Relaxed structures from a DFT study of these cases, among others:
- the reaction AlI* + F* + HI(g) → AlI2* + HF(g) at a top Al atom (originally bonded to 4 F and 2 O) on amorphous AlOF
- the reaction AlI2* + F* → Al vacancy + AlFI2(g) at a top Al atom (originally bonded to 4 F and 2 O) on amorphous AlOF
- the reaction Al* + 3 F* → Al vacancy + AlF3(g) at a top Al atom (originally bonded to 4 F and 2 O) on amorphous AlOF
- the reaction Al* + 3 F* + 2 HI(g) → Al vacancy + AlFI2(g) + 2 HF(g) at a top Al atom (originally bonded to 4 F and 2 O) on amorphous AlOF
- the vacancy left by removing a top Al atom (originally bonded to 4 F and 2 O) and 3 F on amorphous AlOF
- gaseous AlFI2
- the reaction AlI* + F* + SiI4(g) → AlI2* + SiFI3(g) at a top Al atom (originally bonded to 4 F and 2 O) on amorphous AlOF
- the reaction Al* + 3 F* + 2 SiI4(g) → Al vacancy + AlFI2(g) + 2 SiFI3(g) at a top Al atom (originally bonded to 4 F and 2 O) on amorphous AlOF

They can include metastable forms and reference structures, such as a clean host or a free molecule. Learned potentials proposed many of the starting structures, and made any amorphous part.

A slab (Al36F34I2O36), relaxed in r2SCAN+rVV10 with the first 50 atoms held:
108
Lattice="11.8 0 0 0 11.8 0 0 0 30" pbc="T T F"
F 10.697 7.894 6
F 9.956 0.698 6.312
F 0.081 10.541 6.388
F 7.578 2.884 6.626
F 10.168 3.12 6.922
Al 11.182 9.065 7.038
F 0.736 4.896 7.112
F 4.406 11.67 7.09
F 0.494 1.266 7.216
F 5.581 4.692 7.21
Al 8.903 1.732 7.39
Al 10.992 11.716 7.613
F 3.149 5.864 7.743
O 7.801 0.434 7.751
O 10.007 10.14 7.834
Al 11.315 3.894 7.93
F 7.989 8.231 7.868
F 2.638 10.022 7.952
Al 6.657 3.512 8.078
O 0.449 8.503 8.326
O 5.63 2.116 8.474
Al 1.987 4.706 8.517
Al 3.735 11.307 8.586
O 10.121 1.186 8.706
Al 4.669 5.369 8.722
Al 6.506 0.613 8.793
F 8.25 3.054 8.789
O 0.904 3.211 8.783
F 10.396 4.955 8.819
Al 1.187 1.349 8.881
O 0.516 11.398 8.9
O 2.969 1.115 9.017
O 3.532 3.892 8.958
O 5.281 7.063 9.12
Al 8.951 9.459 9.069
Al 6.886 7.761 9.151
Al 1.305 9.852 9.228
F 1.041 6.029 9.378
O 5.343 11.234 9.398
Al 4.187 2.355 9.492
O 6.14 4.533 9.494
Al 11.675 7.544 9.806
O 9.956 8.141 9.762
O 7.263 9.385 9.835
O 7.86 6.577 10.014
F 2.766 10.49 10.148
Al 9.255 0.782 10.188
F 3.42 5.972 10.242
F 9.342 10.8 10.253
O 7.462 0.971 10.381
F 0.777 1.524 10.618
O 0.736 8.903 10.709
Al 5.924 10.295 10.809
Al 6.976 5.263 10.881
Al 4.434 7.238 10.887
O 4.877 8.925 10.968
O 4.945 2.03 11.069
O 11.016 6.396 11.113
Al 9.307 7.053 11.071
Al 6.676 2.084 11.513
F 2.394 3.443 11.512
O 10.045 1.239 11.597
O 7.415 3.674 11.744
O 5.592 6.072 11.69
F 11.717 3.628 11.928
O 4.702 11.17 11.988
F 2.639 1.122 12.172
Al 1.092 2.231 12.185
O 3.24 7.807 12.207
Al 11.739 5.371 12.333
Al 3.728 9.626 12.253
O 8.321 5.898 12.443
O 9.184 8.21 12.426
Al 0.62 9.398 12.389
F 6.926 9.942 12.353
Al 4.491 1.055 12.61
O 1.596 5.49 12.835
O 2.1 10.279 12.82
Al 10.545 0.342 12.949
O 10.961 10.302 12.882
O 6.354 1.281 13.065
Al 2.885 4.195 13.099
O 0.443 0.885 13.204
F 0.73 7.899 13.241
F 4.131 2.921 13.315
Al 8.134 4.341 13.268
Al 9.275 9.775 13.281
Al 5.466 6.04 13.442
Al 2.45 6.907 13.499
F 10.736 5.553 13.64
O 8.907 11.516 13.588
O 3.834 5.561 13.738
F 1.677 3.054 13.756
Al 8.257 7.321 13.758
O 6.401 7.46 13.832
F 4.665 9.334 13.816
Al 1.89 11.75 13.825
F 6.492 4.686 13.97
Al 6.431 9.256 13.989
F 3.594 0.475 14.148
Al 7.409 0.477 14.254
O 8.162 9.049 14.446
I 9.649 2.788 14.549
F 6.374 10.883 14.672
F 2.561 7.554 15.019
F 1.371 11.303 15.326
F 7.385 1.133 15.766
I 8.699 6.129 15.965

A slab (Al36F34I2O36), relaxed in r2SCAN+rVV10 with the first 50 atoms held:
108
Lattice="11.8 0 0 0 11.8 0 0 0 30" pbc="T T F"
F 10.697 7.894 6
F 9.956 0.698 6.312
F 0.081 10.541 6.388
F 7.578 2.884 6.626
F 10.168 3.12 6.922
Al 11.182 9.065 7.038
F 0.736 4.896 7.112
F 4.406 11.67 7.09
F 0.494 1.266 7.216
F 5.581 4.692 7.21
Al 8.903 1.732 7.39
Al 10.992 11.716 7.613
F 3.149 5.864 7.743
O 7.801 0.434 7.751
O 10.007 10.14 7.834
Al 11.315 3.894 7.93
F 7.989 8.231 7.868
F 2.638 10.022 7.952
Al 6.657 3.512 8.078
O 0.449 8.503 8.326
O 5.63 2.116 8.474
Al 1.987 4.706 8.517
Al 3.735 11.307 8.586
O 10.121 1.186 8.706
Al 4.669 5.369 8.722
Al 6.506 0.613 8.793
F 8.25 3.054 8.789
O 0.904 3.211 8.783
F 10.396 4.955 8.819
Al 1.187 1.349 8.881
O 0.516 11.398 8.9
O 2.969 1.115 9.017
O 3.532 3.892 8.958
O 5.281 7.063 9.12
Al 8.951 9.459 9.069
Al 6.886 7.761 9.151
Al 1.305 9.852 9.228
F 1.041 6.029 9.378
O 5.343 11.234 9.398
Al 4.187 2.355 9.492
O 6.14 4.533 9.494
Al 11.675 7.544 9.806
O 9.956 8.141 9.762
O 7.263 9.385 9.835
O 7.86 6.577 10.014
F 2.766 10.49 10.148
Al 9.255 0.782 10.188
F 3.42 5.972 10.242
F 9.342 10.8 10.253
O 7.462 0.971 10.381
F 0.786 1.449 10.604
O 0.722 8.908 10.71
Al 5.91 10.287 10.811
Al 6.983 5.267 10.892
Al 4.427 7.23 10.895
O 4.853 8.918 10.967
O 4.972 2.053 11.072
O 11.011 6.41 11.135
Al 9.28 7.082 11.071
Al 6.711 2.104 11.535
F 2.463 3.47 11.51
O 10.024 1.252 11.616
F 0.048 3.52 11.704
O 7.521 3.685 11.739
O 5.587 6.067 11.695
O 4.686 11.162 11.991
F 2.682 1.131 12.088
Al 1.164 2.15 12.152
Al 11.703 5.208 12.18
O 3.181 7.791 12.176
Al 3.691 9.62 12.234
F 6.89 9.894 12.337
O 8.251 5.995 12.395
O 9.174 8.264 12.402
Al 0.582 9.395 12.39
Al 4.498 1.055 12.602
O 2.068 10.264 12.828
O 1.462 5.44 12.923
O 10.94 10.314 12.903
Al 10.525 0.352 12.97
F 10.269 4.752 13.028
O 6.342 1.29 13.077
Al 2.866 4.167 13.113
O 0.454 0.857 13.202
Al 8.394 4.396 13.19
F 0.688 7.897 13.245
Al 9.243 9.799 13.295
F 4.115 2.897 13.356
Al 5.492 5.983 13.449
Al 2.392 6.889 13.47
O 8.874 11.522 13.604
F 1.655 3.009 13.723
O 3.814 5.547 13.681
Al 8.216 7.371 13.707
F 4.608 9.288 13.796
O 6.374 7.434 13.895
Al 1.841 11.687 13.885
F 6.648 4.74 13.972
Al 6.374 9.248 13.981
F 3.514 0.47 14.135
Al 7.374 0.502 14.312
O 8.106 9.064 14.434
F 6.294 10.878 14.595
I 9.341 2.598 14.802
F 2.525 7.498 15.004
F 1.299 11.229 15.372
I 9.349 6.277 15.694
F 7.146 0.937 15.899

A slab (Al36F34I2O36), relaxed in r2SCAN+rVV10 with the first 50 atoms held:
108
Lattice="11.8 0 0 0 11.8 0 0 0 30" pbc="T T F"
F 10.697 7.894 6
F 9.956 0.698 6.312
F 0.081 10.541 6.388
F 7.578 2.884 6.626
F 10.168 3.12 6.922
Al 11.182 9.065 7.038
F 0.736 4.896 7.112
F 4.406 11.67 7.09
F 0.494 1.266 7.216
F 5.581 4.692 7.21
Al 8.903 1.732 7.39
Al 10.992 11.716 7.613
F 3.149 5.864 7.743
O 7.801 0.434 7.751
O 10.007 10.14 7.834
Al 11.315 3.894 7.93
F 7.989 8.231 7.868
F 2.638 10.022 7.952
Al 6.657 3.512 8.078
O 0.449 8.503 8.326
O 5.63 2.116 8.474
Al 1.987 4.706 8.517
Al 3.735 11.307 8.586
O 10.121 1.186 8.706
Al 4.669 5.369 8.722
Al 6.506 0.613 8.793
F 8.25 3.054 8.789
O 0.904 3.211 8.783
F 10.396 4.955 8.819
Al 1.187 1.349 8.881
O 0.516 11.398 8.9
O 2.969 1.115 9.017
O 3.532 3.892 8.958
O 5.281 7.063 9.12
Al 8.951 9.459 9.069
Al 6.886 7.761 9.151
Al 1.305 9.852 9.228
F 1.041 6.029 9.378
O 5.343 11.234 9.398
Al 4.187 2.355 9.492
O 6.14 4.533 9.494
Al 11.675 7.544 9.806
O 9.956 8.141 9.762
O 7.263 9.385 9.835
O 7.86 6.577 10.014
F 2.766 10.49 10.148
Al 9.255 0.782 10.188
F 3.42 5.972 10.242
F 9.342 10.8 10.253
O 7.462 0.971 10.381
F 0.753 1.452 10.59
O 0.717 8.913 10.71
Al 5.917 10.288 10.813
Al 6.995 5.255 10.934
Al 4.434 7.223 10.898
Al 9.273 7.072 11.049
O 4.884 8.905 10.994
O 4.981 2.06 11.066
O 10.991 6.394 11.096
Al 6.718 2.098 11.539
F 2.395 3.477 11.47
O 10.013 1.233 11.627
F 11.771 3.5 11.716
O 5.563 6.035 11.723
O 7.557 3.65 11.787
F 2.688 1.143 12.032
O 4.682 11.158 11.982
Al 1.144 2.136 12.137
Al 11.694 5.202 12.127
O 3.18 7.803 12.173
Al 3.704 9.614 12.245
O 8.214 5.928 12.354
O 9.162 8.228 12.398
Al 0.575 9.414 12.385
F 6.905 9.93 12.373
Al 4.476 1.057 12.565
O 2.077 10.249 12.841
O 1.427 5.456 12.865
O 10.932 10.31 12.927
Al 10.515 0.377 13.015
O 6.329 1.25 13.058
Al 2.811 4.188 13.068
F 10.322 4.904 13.117
O 0.487 0.813 13.167
Al 8.553 4.364 13.206
F 0.652 7.897 13.216
F 4.056 2.917 13.299
Al 9.248 9.766 13.299
Al 2.334 6.908 13.444
Al 5.38 6.042 13.482
O 8.851 11.494 13.601
F 1.618 3.02 13.694
O 3.704 5.591 13.655
Al 8.203 7.31 13.681
O 6.364 7.452 13.85
F 4.636 9.321 13.814
Al 1.845 11.671 13.891
Al 6.408 9.241 14
F 3.509 0.488 14.107
Al 7.363 0.456 14.263
O 8.145 8.992 14.46
F 6.35 10.85 14.71
I 9.851 2.551 14.778
F 8.979 6.27 14.761
I 6.506 4.28 14.996
F 2.462 7.539 14.975
F 1.326 11.243 15.394
F 7.274 1.152 15.759

A slab (Al36F34I2O36), relaxed in r2SCAN+rVV10 with the first 50 atoms held:
108
Lattice="11.8 0 0 0 11.8 0 0 0 30" pbc="T T F"
F 10.697 7.894 6
F 9.956 0.698 6.312
F 0.081 10.541 6.388
F 7.578 2.884 6.626
F 10.168 3.12 6.922
Al 11.182 9.065 7.038
F 0.736 4.896 7.112
F 4.406 11.67 7.09
F 0.494 1.266 7.216
F 5.581 4.692 7.21
Al 8.903 1.732 7.39
Al 10.992 11.716 7.613
F 3.149 5.864 7.743
O 7.801 0.434 7.751
O 10.007 10.14 7.834
Al 11.315 3.894 7.93
F 7.989 8.231 7.868
F 2.638 10.022 7.952
Al 6.657 3.512 8.078
O 0.449 8.503 8.326
O 5.63 2.116 8.474
Al 1.987 4.706 8.517
Al 3.735 11.307 8.586
O 10.121 1.186 8.706
Al 4.669 5.369 8.722
Al 6.506 0.613 8.793
F 8.25 3.054 8.789
O 0.904 3.211 8.783
F 10.396 4.955 8.819
Al 1.187 1.349 8.881
O 0.516 11.398 8.9
O 2.969 1.115 9.017
O 3.532 3.892 8.958
O 5.281 7.063 9.12
Al 8.951 9.459 9.069
Al 6.886 7.761 9.151
Al 1.305 9.852 9.228
F 1.041 6.029 9.378
O 5.343 11.234 9.398
Al 4.187 2.355 9.492
O 6.14 4.533 9.494
Al 11.675 7.544 9.806
O 9.956 8.141 9.762
O 7.263 9.385 9.835
O 7.86 6.577 10.014
F 2.766 10.49 10.148
Al 9.255 0.782 10.188
F 3.42 5.972 10.242
F 9.342 10.8 10.253
O 7.462 0.971 10.381
F 0.762 1.418 10.595
O 0.782 8.857 10.701
Al 5.953 10.329 10.844
Al 6.981 5.267 10.911
Al 4.459 7.221 10.931
O 4.931 2.061 11.053
Al 9.274 7.051 11.05
O 10.982 6.369 11.17
O 5.03 8.873 11.15
Al 6.66 2.137 11.465
F 2.454 3.432 11.507
O 10.034 1.184 11.641
F 0.059 3.462 11.689
O 7.491 3.669 11.724
O 5.579 6.041 11.728
F 2.684 1.09 12.034
O 4.679 11.139 12.023
Al 1.175 2.095 12.139
Al 11.618 5.123 12.221
F 7.174 10.642 12.198
O 3.247 7.762 12.256
O 8.212 5.944 12.39
O 9.084 8.233 12.353
Al 0.719 9.302 12.387
Al 3.848 9.557 12.419
Al 4.454 1.045 12.567
Al 10.644 0.171 12.867
O 1.401 5.373 12.943
O 2.16 10.184 12.907
O 11.04 10.156 12.86
O 6.287 1.269 12.972
F 10.155 4.45 12.961
Al 2.823 4.115 13.116
O 0.496 0.765 13.182
Al 8.305 4.34 13.234
F 0.727 7.809 13.239
F 4.086 2.849 13.347
Al 9.334 9.664 13.325
Al 5.436 5.955 13.487
Al 2.375 6.815 13.491
Al 7.391 0.083 13.613
Al 8.101 7.349 13.639
O 9.092 11.4 13.615
F 1.632 2.933 13.719
O 3.763 5.485 13.687
Al 1.861 11.61 13.933
F 6.558 4.679 13.956
O 6.335 7.338 14.048
F 4.752 9.35 13.969
F 3.493 0.472 14.135
O 8.09 9.019 14.414
Al 6.322 9.038 14.845
F 6.5 10.958 14.764
I 8.623 2.396 14.98
F 2.5 7.425 15.026
F 1.282 11.194 15.414
I 9.473 6.178 15.49
F 5.959 8.876 16.435

A slab (Al36F34I2O36), relaxed in r2SCAN+rVV10 with the first 50 atoms held:
108
Lattice="11.8 0 0 0 11.8 0 0 0 30" pbc="T T F"
F 10.697 7.894 6
F 9.956 0.698 6.312
F 0.081 10.541 6.388
F 7.578 2.884 6.626
F 10.168 3.12 6.922
Al 11.182 9.065 7.038
F 0.736 4.896 7.112
F 4.406 11.67 7.09
F 0.494 1.266 7.216
F 5.581 4.692 7.21
Al 8.903 1.732 7.39
Al 10.992 11.716 7.613
F 3.149 5.864 7.743
O 7.801 0.434 7.751
O 10.007 10.14 7.834
Al 11.315 3.894 7.93
F 7.989 8.231 7.868
F 2.638 10.022 7.952
Al 6.657 3.512 8.078
O 0.449 8.503 8.326
O 5.63 2.116 8.474
Al 1.987 4.706 8.517
Al 3.735 11.307 8.586
O 10.121 1.186 8.706
Al 4.669 5.369 8.722
Al 6.506 0.613 8.793
F 8.25 3.054 8.789
O 0.904 3.211 8.783
F 10.396 4.955 8.819
Al 1.187 1.349 8.881
O 0.516 11.398 8.9
O 2.969 1.115 9.017
O 3.532 3.892 8.958
O 5.281 7.063 9.12
Al 8.951 9.459 9.069
Al 6.886 7.761 9.151
Al 1.305 9.852 9.228
F 1.041 6.029 9.378
O 5.343 11.234 9.398
Al 4.187 2.355 9.492
O 6.14 4.533 9.494
Al 11.675 7.544 9.806
O 9.956 8.141 9.762
O 7.263 9.385 9.835
O 7.86 6.577 10.014
F 2.766 10.49 10.148
Al 9.255 0.782 10.188
F 3.42 5.972 10.242
F 9.342 10.8 10.253
O 7.462 0.971 10.381
F 0.762 1.418 10.596
O 0.781 8.856 10.701
Al 5.952 10.329 10.844
Al 6.981 5.267 10.911
Al 4.459 7.221 10.93
O 4.931 2.062 11.053
Al 9.274 7.051 11.051
O 5.029 8.874 11.149
O 10.982 6.369 11.17
Al 6.66 2.138 11.465
F 2.453 3.433 11.507
O 10.035 1.184 11.641
F 0.057 3.462 11.69
O 7.492 3.669 11.725
O 5.578 6.04 11.728
F 2.684 1.091 12.034
O 4.678 11.139 12.023
Al 1.174 2.095 12.14
Al 11.618 5.124 12.221
F 7.174 10.642 12.198
O 3.246 7.762 12.254
O 8.212 5.945 12.389
O 9.087 8.232 12.355
Al 0.719 9.301 12.387
Al 3.848 9.558 12.418
Al 4.454 1.045 12.566
Al 10.644 0.171 12.867
O 1.401 5.374 12.943
O 2.16 10.185 12.907
O 11.041 10.156 12.861
O 6.287 1.269 12.971
F 10.157 4.455 12.966
Al 2.822 4.115 13.116
O 0.496 0.766 13.182
Al 8.305 4.342 13.237
F 0.727 7.809 13.24
F 4.086 2.849 13.347
Al 9.335 9.664 13.326
Al 5.435 5.955 13.487
Al 2.376 6.815 13.491
Al 7.391 0.083 13.612
Al 8.099 7.349 13.638
O 9.092 11.4 13.615
F 1.632 2.934 13.719
O 3.762 5.485 13.687
Al 1.861 11.611 13.933
F 6.556 4.679 13.955
O 6.333 7.34 14.046
F 4.751 9.351 13.968
F 3.492 0.473 14.135
O 8.09 9.019 14.414
Al 6.321 9.039 14.844
F 6.5 10.958 14.763
I 8.624 2.393 14.978
F 2.506 7.431 15.024
F 1.281 11.193 15.413
I 9.448 6.17 15.499
F 5.959 8.876 16.434

A slab (Al36F34I2O36), relaxed in r2SCAN+rVV10 with the first 50 atoms held:
108
Lattice="11.8 0 0 0 11.8 0 0 0 30" pbc="T T F"
F 10.697 7.894 6
F 9.956 0.698 6.312
F 0.081 10.541 6.388
F 7.578 2.884 6.626
F 10.168 3.12 6.922
Al 11.182 9.065 7.038
F 0.736 4.896 7.112
F 4.406 11.67 7.09
F 0.494 1.266 7.216
F 5.581 4.692 7.21
Al 8.903 1.732 7.39
Al 10.992 11.716 7.613
F 3.149 5.864 7.743
O 7.801 0.434 7.751
O 10.007 10.14 7.834
Al 11.315 3.894 7.93
F 7.989 8.231 7.868
F 2.638 10.022 7.952
Al 6.657 3.512 8.078
O 0.449 8.503 8.326
O 5.63 2.116 8.474
Al 1.987 4.706 8.517
Al 3.735 11.307 8.586
O 10.121 1.186 8.706
Al 4.669 5.369 8.722
Al 6.506 0.613 8.793
F 8.25 3.054 8.789
O 0.904 3.211 8.783
F 10.396 4.955 8.819
Al 1.187 1.349 8.881
O 0.516 11.398 8.9
O 2.969 1.115 9.017
O 3.532 3.892 8.958
O 5.281 7.063 9.12
Al 8.951 9.459 9.069
Al 6.886 7.761 9.151
Al 1.305 9.852 9.228
F 1.041 6.029 9.378
O 5.343 11.234 9.398
Al 4.187 2.355 9.492
O 6.14 4.533 9.494
Al 11.675 7.544 9.806
O 9.956 8.141 9.762
O 7.263 9.385 9.835
O 7.86 6.577 10.014
F 2.766 10.49 10.148
Al 9.255 0.782 10.188
F 3.42 5.972 10.242
F 9.342 10.8 10.253
O 7.462 0.971 10.381
F 0.763 1.417 10.595
O 0.782 8.857 10.701
Al 5.953 10.329 10.844
Al 6.981 5.267 10.911
Al 4.459 7.221 10.931
O 4.931 2.061 11.053
Al 9.274 7.051 11.051
O 5.03 8.873 11.15
O 10.982 6.369 11.17
Al 6.66 2.137 11.465
F 2.455 3.432 11.507
O 10.035 1.184 11.641
F 0.06 3.462 11.688
O 7.491 3.669 11.724
O 5.579 6.041 11.729
F 2.684 1.09 12.034
O 4.679 11.139 12.023
Al 1.175 2.095 12.139
Al 11.618 5.123 12.221
F 7.174 10.642 12.198
O 3.247 7.762 12.256
O 8.212 5.944 12.39
O 9.083 8.233 12.353
Al 0.719 9.302 12.387
Al 3.848 9.557 12.419
Al 4.454 1.045 12.567
Al 10.644 0.171 12.867
O 1.402 5.372 12.943
O 2.16 10.184 12.907
O 11.041 10.156 12.86
O 6.288 1.269 12.972
F 10.155 4.449 12.96
Al 2.823 4.115 13.116
O 0.496 0.765 13.182
Al 8.306 4.339 13.234
F 0.728 7.809 13.239
F 4.087 2.849 13.347
Al 9.334 9.664 13.325
Al 5.436 5.954 13.487
Al 2.375 6.815 13.492
Al 7.39 0.081 13.612
Al 8.102 7.349 13.639
O 9.092 11.4 13.615
F 1.632 2.933 13.719
O 3.763 5.485 13.687
Al 1.861 11.61 13.933
F 6.559 4.679 13.956
O 6.336 7.337 14.049
F 4.752 9.349 13.969
F 3.493 0.472 14.135
O 8.09 9.019 14.414
Al 6.322 9.037 14.845
F 6.5 10.958 14.764
I 8.624 2.397 14.98
F 2.499 7.425 15.027
F 1.282 11.194 15.414
I 9.48 6.182 15.488
F 5.959 8.876 16.435
